Relaxed structures from a DFT study of cyclo[C(CH2CH3)(SiI2)CHCHCHCH] adsorbed on Ni/Si-terminated NiSi(010) (axes b < a < c)

They can include metastable forms and reference structures, such as a clean host or a free molecule. Learned potentials proposed many of the starting structures, and made any amorphous part.

A slab (C7H9I2Ni60Si61), relaxed in rev-vdW-DF2 with the first 48 atoms held:
139
Lattice="15.2252 0 0 -4.7476 11.3801 0 0 0 25" pbc="T T F"
Ni 6.304 1.151 6
Ni 13.917 1.151 6
Ni 0.941 2.584 6
Ni 8.554 2.584 6
Si 3.21 2.788 6
Si 10.822 2.788 6
Si -1.292 3.429 6
Si 6.32 3.429 6
Ni 2.184 4.944 6
Ni 9.797 4.944 6
Ni 4.434 6.378 6
Ni 12.046 6.378 6
Si -0.91 6.582 6
Si 6.702 6.582 6
Si 2.2 7.222 6
Si 9.813 7.222 6
Ni -1.936 8.738 6
Ni 5.677 8.738 6
Ni 0.314 10.171 6
Ni 7.926 10.171 6
Si 2.582 10.375 6
Si 10.195 10.375 6
Si -1.92 11.015 6
Si 5.693 11.015 6
Si 4.785 0.365 7.682
Si 12.397 0.365 7.682
Si 0.283 1.005 7.682
Si 7.895 1.005 7.682
Ni 2.552 1.209 7.682
Ni 10.164 1.209 7.682
Ni 4.801 2.643 7.682
Ni 12.414 2.643 7.682
Si 0.665 4.158 7.682
Si 8.277 4.158 7.682
Si 3.775 4.798 7.682
Si 11.388 4.798 7.682
Ni -1.569 5.003 7.682
Ni 6.044 5.003 7.682
Ni 0.681 6.436 7.682
Ni 8.294 6.436 7.682
Si 4.157 7.952 7.682
Si 11.77 7.952 7.682
Si -0.345 8.592 7.682
Si 7.268 8.592 7.682
Ni 1.924 8.796 7.682
Ni 9.537 8.796 7.682
Ni -3.439 10.229 7.682
Ni 4.174 10.229 7.682
Ni 6.271 1.152 9.345
Si 10.774 2.809 9.308
Si -1.254 3.367 9.294
Ni 2.189 4.93 9.346
Ni 9.768 4.965 9.339
Si -0.947 6.627 9.309
Si 6.699 6.578 9.348
Si 2.22 7.205 9.327
Ni -1.954 8.746 9.348
Si 2.531 10.397 9.324
Si 5.721 10.986 9.315
Ni 13.933 1.104 9.394
Ni 0.959 2.55 9.363
Ni 8.514 2.581 9.363
Si 3.224 2.78 9.369
Si 6.292 3.423 9.36
Ni 4.435 6.368 9.354
Ni 12.017 6.395 9.374
Si 9.815 7.261 9.398
Ni 5.689 8.717 9.353
Ni 7.941 10.146 9.378
Si 10.204 10.339 9.369
Si -1.928 11.026 9.357
Ni 0.268 10.18 9.458
Ni 10.147 1.193 10.944
Ni 12.392 2.652 10.926
Ni -1.571 4.975 10.87
Ni 0.662 6.439 10.935
Ni 4.162 10.245 10.918
Si 12.346 0.385 11.005
Si 7.86 0.991 11.05
Si 0.633 4.177 10.979
Si 8.3 4.175 11.037
Si 11.388 4.744 10.977
Ni 6.053 4.995 11.039
Ni 8.265 6.444 11.041
Si 4.154 7.979 11.011
Ni 1.91 8.77 10.998
Ni -3.418 10.239 11.039
Si 4.817 0.448 11.114
Si 0.314 0.973 11.095
Ni 2.574 1.199 11.076
Ni 4.782 2.691 11.098
Si 3.765 4.832 11.066
Si 11.873 7.98 11.135
Si -0.412 8.51 11.093
Si 7.305 8.612 11.082
Ni 9.609 8.789 11.179
Ni 13.83 1.188 12.507
Ni 8.595 2.533 12.544
Ni 0.841 2.628 12.55
Ni 12.09 6.225 12.52
Si 3.067 2.928 12.638
Si 6.473 3.372 12.621
Si -1.291 3.48 12.629
Ni 9.834 4.815 12.586
Ni 2.068 4.978 12.565
Ni 4.388 6.4 12.574
Si 9.915 7.037 12.589
Si 2.261 7.213 12.633
Ni 5.623 8.785 12.562
Ni 0.352 10.105 12.55
Ni 7.891 10.219 12.574
Si 2.64 10.379 12.617
Si 10.875 2.759 12.672
Si -0.859 6.419 12.673
Si 6.624 6.696 12.672
Si -1.848 10.88 12.652
Si 5.74 11.065 12.673
Ni 6.354 1.08 12.758
Si 10.183 10.513 12.776
Ni -1.859 8.54 12.885
C -3.91 10.288 14.353
C -2.578 11.108 14.442
H 11.193 8.016 14.531
C -3.378 8.89 14.518
H 2.037 0.777 14.743
Si 0.149 10.33 14.729
C -2.105 8.877 15.055
H 10.646 10.52 15.205
C -1.656 10.287 15.395
I 5.798 1.27 15.457
H -1.646 7.995 15.509
I 1.488 8.666 16.083
C -1.767 10.607 16.899
H 3.393 0.238 17.061
H -3.827 11.322 17.112
H -3.645 9.562 17.343
H -1.102 9.915 17.443
C -3.168 10.539 17.512
H -3.103 10.691 18.599

A slab (C7H9I2Ni60Si61), relaxed in rev-vdW-DF2 with the first 48 atoms held:
139
Lattice="15.2252 0 0 -4.7476 11.3801 0 0 0 25" pbc="T T F"
Ni 6.304 1.151 6
Ni 13.917 1.151 6
Ni 0.941 2.584 6
Ni 8.554 2.584 6
Si 3.21 2.788 6
Si 10.822 2.788 6
Si -1.292 3.429 6
Si 6.32 3.429 6
Ni 2.184 4.944 6
Ni 9.797 4.944 6
Ni 4.434 6.378 6
Ni 12.046 6.378 6
Si -0.91 6.582 6
Si 6.702 6.582 6
Si 2.2 7.222 6
Si 9.813 7.222 6
Ni -1.936 8.738 6
Ni 5.677 8.738 6
Ni 0.314 10.171 6
Ni 7.926 10.171 6
Si 2.582 10.375 6
Si 10.195 10.375 6
Si -1.92 11.015 6
Si 5.693 11.015 6
Si 4.785 0.365 7.682
Si 12.397 0.365 7.682
Si 0.283 1.005 7.682
Si 7.895 1.005 7.682
Ni 2.552 1.209 7.682
Ni 10.164 1.209 7.682
Ni 4.801 2.643 7.682
Ni 12.414 2.643 7.682
Si 0.665 4.158 7.682
Si 8.277 4.158 7.682
Si 3.775 4.798 7.682
Si 11.388 4.798 7.682
Ni -1.569 5.003 7.682
Ni 6.044 5.003 7.682
Ni 0.681 6.436 7.682
Ni 8.294 6.436 7.682
Si 4.157 7.952 7.682
Si 11.77 7.952 7.682
Si -0.345 8.592 7.682
Si 7.268 8.592 7.682
Ni 1.924 8.796 7.682
Ni 9.537 8.796 7.682
Ni -3.439 10.229 7.682
Ni 4.174 10.229 7.682
Ni 6.327 1.138 9.347
Ni 13.88 1.162 9.347
Si 3.157 2.818 9.318
Si 6.362 3.411 9.321
Ni 12.049 6.343 9.349
Si -0.911 6.575 9.341
Si 6.652 6.604 9.312
Si 9.832 7.155 9.282
Ni 5.651 8.761 9.337
Si 10.154 10.413 9.3
Si -1.88 10.976 9.309
Ni 0.898 2.587 9.444
Ni 8.578 2.566 9.373
Si 10.866 2.748 9.413
Si -1.333 3.432 9.377
Ni 9.8 4.896 9.356
Ni 2.158 4.951 9.351
Ni 4.393 6.377 9.397
Si 2.189 7.227 9.351
Ni -1.922 8.711 9.398
Ni 0.336 10.146 9.381
Ni 7.889 10.199 9.376
Si 2.6 10.361 9.368
Si 5.69 11.048 9.385
Ni 9.504 8.782 10.846
Ni 4.791 2.664 10.908
Ni 8.262 6.461 10.93
Ni -3.451 10.226 10.948
Si 4.812 0.406 10.993
Si 0.245 0.899 10.998
Ni 2.576 1.152 10.961
Si 8.241 4.186 11.017
Ni 6.037 4.987 10.96
Ni 0.667 6.454 11.041
Si 11.682 7.962 10.952
Si 7.253 8.579 11.002
Si 7.918 1.033 11.086
Ni 10.215 1.199 11.136
Si 0.677 4.233 11.076
Si 3.715 4.761 11.101
Si 11.38 4.805 11.069
Ni -1.573 5.019 11.051
Si 4.241 7.996 11.069
Si -0.311 8.545 11.089
Ni 1.968 8.766 11.085
Ni 4.165 10.255 11.072
Si 12.507 0.41 11.15
Ni 12.431 2.68 11.22
Ni 1.006 2.468 12.402
Ni 4.527 6.304 12.538
Ni 11.892 6.438 12.525
Si 2.41 7.008 12.477
Ni -2.046 8.696 12.482
Ni 0.302 10.169 12.519
Si -1.813 10.928 12.542
Ni 6.232 1.194 12.583
Ni 8.453 2.636 12.6
Si 3.261 2.767 12.617
Ni 9.696 5.029 12.556
Ni 5.737 8.66 12.64
Ni 7.982 10.074 12.566
Si 10.676 2.954 12.714
Si -1.126 3.46 12.702
Si 6.306 3.477 12.681
Si -1.064 6.611 12.696
Si 6.791 6.605 12.69
Si 9.778 7.338 12.672
Si 10.246 10.171 12.652
Si 2.522 10.502 12.687
Si 5.808 10.904 12.675
Ni 14.127 1.046 12.848
Ni 2.114 4.796 12.902
C -0.9 4.327 14.446
C -0.44 5.819 14.354
Si 0.367 1.878 14.476
C 1.045 5.757 14.582
H 1.6 6.655 14.866
H 13.355 4.249 14.964
C 1.452 4.482 14.967
H -0.903 6.416 15.163
C 0.228 3.625 15.283
I 13.242 0.879 15.358
H 2.412 4.282 15.447
I 2.09 0.297 15.507
C -0.092 3.746 16.794
H -1.073 3.276 16.969
H -0.221 4.824 17.007
H 1.943 3.559 17.594
H 0.984 2.068 17.689
C 0.931 3.162 17.764
H 0.651 3.409 18.798

A slab (C7H9I2Ni60Si61), relaxed in rev-vdW-DF2 with the first 48 atoms held:
139
Lattice="15.2252 0 0 -4.7476 11.3801 0 0 0 25" pbc="T T F"
Ni 6.304 1.151 6
Ni 13.917 1.151 6
Ni 0.941 2.584 6
Ni 8.554 2.584 6
Si 3.21 2.788 6
Si 10.822 2.788 6
Si -1.292 3.429 6
Si 6.32 3.429 6
Ni 2.184 4.944 6
Ni 9.797 4.944 6
Ni 4.434 6.378 6
Ni 12.046 6.378 6
Si -0.91 6.582 6
Si 6.702 6.582 6
Si 2.2 7.222 6
Si 9.813 7.222 6
Ni -1.936 8.738 6
Ni 5.677 8.738 6
Ni 0.314 10.171 6
Ni 7.926 10.171 6
Si 2.582 10.375 6
Si 10.195 10.375 6
Si -1.92 11.015 6
Si 5.693 11.015 6
Si 4.785 0.365 7.682
Si 12.397 0.365 7.682
Si 0.283 1.005 7.682
Si 7.895 1.005 7.682
Ni 2.552 1.209 7.682
Ni 10.164 1.209 7.682
Ni 4.801 2.643 7.682
Ni 12.414 2.643 7.682
Si 0.665 4.158 7.682
Si 8.277 4.158 7.682
Si 3.775 4.798 7.682
Si 11.388 4.798 7.682
Ni -1.569 5.003 7.682
Ni 6.044 5.003 7.682
Ni 0.681 6.436 7.682
Ni 8.294 6.436 7.682
Si 4.157 7.952 7.682
Si 11.77 7.952 7.682
Si -0.345 8.592 7.682
Si 7.268 8.592 7.682
Ni 1.924 8.796 7.682
Ni 9.537 8.796 7.682
Ni -3.439 10.229 7.682
Ni 4.174 10.229 7.682
Ni 8.568 2.556 9.348
Si 3.158 2.816 9.298
Si -1.29 3.419 9.34
Si 6.35 3.396 9.315
Ni 12.06 6.342 9.347
Si -0.904 6.563 9.35
Si 6.655 6.621 9.312
Si 9.847 7.152 9.303
Ni 0.337 10.155 9.346
Ni 7.899 10.184 9.332
Si 10.169 10.402 9.304
Si -1.883 10.974 9.312
Ni 6.328 1.127 9.382
Ni 13.903 1.144 9.367
Ni 0.914 2.585 9.397
Si 10.836 2.748 9.38
Ni 2.145 4.952 9.352
Ni 4.4 6.396 9.373
Si 2.168 7.23 9.368
Ni -1.931 8.692 9.381
Ni 5.645 8.774 9.371
Si 2.61 10.382 9.383
Si 5.662 11.066 9.41
Ni 9.806 4.892 9.451
Ni 4.773 2.642 10.899
Ni 6.025 4.995 10.95
Ni 9.555 8.767 10.867
Ni -3.437 10.189 10.92
Si 4.78 0.371 11.019
Si 0.344 0.921 10.992
Ni 2.593 1.188 10.95
Si 8.175 4.12 11.006
Si 3.76 4.772 10.991
Ni -1.526 4.968 11.044
Ni 8.233 6.457 10.964
Si 7.294 8.611 10.981
Si 12.426 0.355 11.075
Si 7.944 1.128 11.149
Ni 12.454 2.642 11.054
Si 0.661 4.167 11.109
Si 11.477 4.819 11.081
Ni 0.636 6.453 11.081
Si 11.731 7.868 11.084
Si 4.12 7.999 11.065
Si -0.338 8.671 11.069
Ni 1.915 8.792 11.067
Ni 4.157 10.298 11.123
Ni 10.219 1.24 11.211
Ni 9.685 5.013 12.409
Ni 0.981 2.472 12.518
Ni 4.409 6.314 12.527
Si -1.141 6.756 12.482
Ni 5.687 8.706 12.535
Ni -2.048 8.804 12.549
Ni 14.013 0.968 12.551
Ni 6.223 1.206 12.576
Ni 2.209 4.885 12.588
Si 6.626 6.663 12.565
Si 9.786 7.3 12.625
Ni 8.012 10.062 12.569
Ni 0.227 10.213 12.627
Si 3.244 2.829 12.655
Si 10.86 2.965 12.7
Si -1.2 3.25 12.706
Si 6.153 3.476 12.657
Si 2.275 7.152 12.683
Si 10.299 10.276 12.687
Si 2.456 10.484 12.653
Si 5.87 10.928 12.732
Si -1.911 11.076 12.681
Ni 8.455 2.792 12.852
Ni 11.904 6.303 12.909
C 13.162 3.824 14.35
C 11.713 3.244 14.439
Si 9.168 4.31 14.486
C 12.974 5.299 14.578
H 11.715 2.265 14.948
H -1.402 5.929 14.861
C 11.671 5.596 14.971
H 13.791 3.418 15.166
I 8.357 1.872 15.349
C 10.924 4.303 15.286
H 11.394 6.535 15.456
I 7.471 5.884 15.552
C 11.083 3.983 16.794
H 10.694 2.966 16.964
H 12.169 3.938 16.996
H 10.738 5.989 17.613
H 9.332 4.909 17.718
C 10.428 4.947 17.78
H 10.711 4.68 18.808

A slab (C7H9I2Ni60Si61), relaxed in rev-vdW-DF2 with the first 48 atoms held:
139
Lattice="15.2252 0 0 -4.7476 11.3801 0 0 0 25" pbc="T T F"
Ni 6.304 1.151 6
Ni 13.917 1.151 6
Ni 0.941 2.584 6
Ni 8.554 2.584 6
Si 3.21 2.788 6
Si 10.822 2.788 6
Si -1.292 3.429 6
Si 6.32 3.429 6
Ni 2.184 4.944 6
Ni 9.797 4.944 6
Ni 4.434 6.378 6
Ni 12.046 6.378 6
Si -0.91 6.582 6
Si 6.702 6.582 6
Si 2.2 7.222 6
Si 9.813 7.222 6
Ni -1.936 8.738 6
Ni 5.677 8.738 6
Ni 0.314 10.171 6
Ni 7.926 10.171 6
Si 2.582 10.375 6
Si 10.195 10.375 6
Si -1.92 11.015 6
Si 5.693 11.015 6
Si 4.785 0.365 7.682
Si 12.397 0.365 7.682
Si 0.283 1.005 7.682
Si 7.895 1.005 7.682
Ni 2.552 1.209 7.682
Ni 10.164 1.209 7.682
Ni 4.801 2.643 7.682
Ni 12.414 2.643 7.682
Si 0.665 4.158 7.682
Si 8.277 4.158 7.682
Si 3.775 4.798 7.682
Si 11.388 4.798 7.682
Ni -1.569 5.003 7.682
Ni 6.044 5.003 7.682
Ni 0.681 6.436 7.682
Ni 8.294 6.436 7.682
Si 4.157 7.952 7.682
Si 11.77 7.952 7.682
Si -0.345 8.592 7.682
Si 7.268 8.592 7.682
Ni 1.924 8.796 7.682
Ni 9.537 8.796 7.682
Ni -3.439 10.229 7.682
Ni 4.174 10.229 7.682
Ni 0.904 2.602 9.333
Si 3.173 2.826 9.289
Si 6.375 3.379 9.303
Ni 12.067 6.336 9.347
Si 6.666 6.612 9.311
Si 2.194 7.214 9.347
Si 9.847 7.151 9.277
Si 10.119 10.455 9.261
Si -1.853 10.939 9.276
Ni 6.322 1.097 9.384
Ni 13.866 1.2 9.362
Ni 8.591 2.568 9.384
Si 10.865 2.778 9.407
Si -1.336 3.485 9.419
Ni 2.162 4.942 9.371
Ni 9.82 4.903 9.369
Ni 4.409 6.385 9.397
Si -0.891 6.534 9.387
Ni -1.919 8.673 9.442
Ni 5.635 8.746 9.361
Ni 0.336 10.127 9.357
Ni 7.866 10.204 9.364
Si 2.602 10.346 9.366
Si 5.643 11.028 9.38
Ni 2.569 1.178 10.827
Ni 9.513 8.805 10.797
Ni -3.492 10.245 10.841
Ni 4.804 2.599 10.882
Ni 6.088 4.982 10.919
Ni 8.291 6.449 10.932
Si 0.307 1.007 10.956
Si 3.839 4.712 10.977
Si 11.648 7.913 10.98
Si 7.258 8.567 10.985
Si 4.719 0.277 11.085
Si 12.407 0.395 11.108
Si 7.897 1.074 11.089
Ni 10.166 1.173 11.114
Si 0.697 4.137 11.091
Si 8.304 4.199 11.058
Ni 0.702 6.431 11.076
Si 4.147 7.953 11.126
Si -0.279 8.608 11.105
Ni 1.953 8.752 11.059
Ni 4.123 10.241 11.134
Ni 12.399 2.709 11.174
Ni -1.518 5.021 11.224
Si 11.417 4.953 11.157
Ni -2.108 8.862 12.411
Ni 6.154 1.235 12.547
Ni 2.291 4.751 12.55
Ni 4.474 6.243 12.521
Ni 8.009 10.036 12.544
Si 2.289 10.552 12.48
Ni 13.99 1.071 12.567
Ni 1.074 2.427 12.563
Ni 8.444 2.637 12.625
Si 10.652 2.94 12.612
Si 9.642 7.448 12.647
Ni 5.72 8.631 12.597
Si 10.238 10.414 12.556
Si -2.036 11.154 12.647
Si 3.361 2.7 12.676
Si -1.084 3.301 12.729
Si 6.305 3.515 12.675
Ni 9.724 5.106 12.687
Si 6.739 6.578 12.656
Si -0.915 6.754 12.725
Si 2.282 7.031 12.719
Si 5.848 10.87 12.675
Ni 11.92 6.666 12.917
Ni 0.108 10.111 12.918
C 1.412 7.611 14.359
C -0.034 7.023 14.45
Si -2.573 8.214 14.473
C 1.209 9.084 14.587
I 11.261 5.137 14.913
H -0.024 6.033 14.935
H 2.051 9.729 14.857
C -0.09 9.364 14.997
H 2.042 7.215 15.18
C -0.835 8.063 15.292
H -0.384 10.294 15.49
I 11.135 9.393 16.072
H -1.054 5.661 16.832
C -0.746 7.831 16.818
H 0.327 7.818 17.087
H -2.511 6.608 17.209
C -1.42 6.566 17.339
H -1.176 8.71 17.327
H -1.217 6.447 18.414
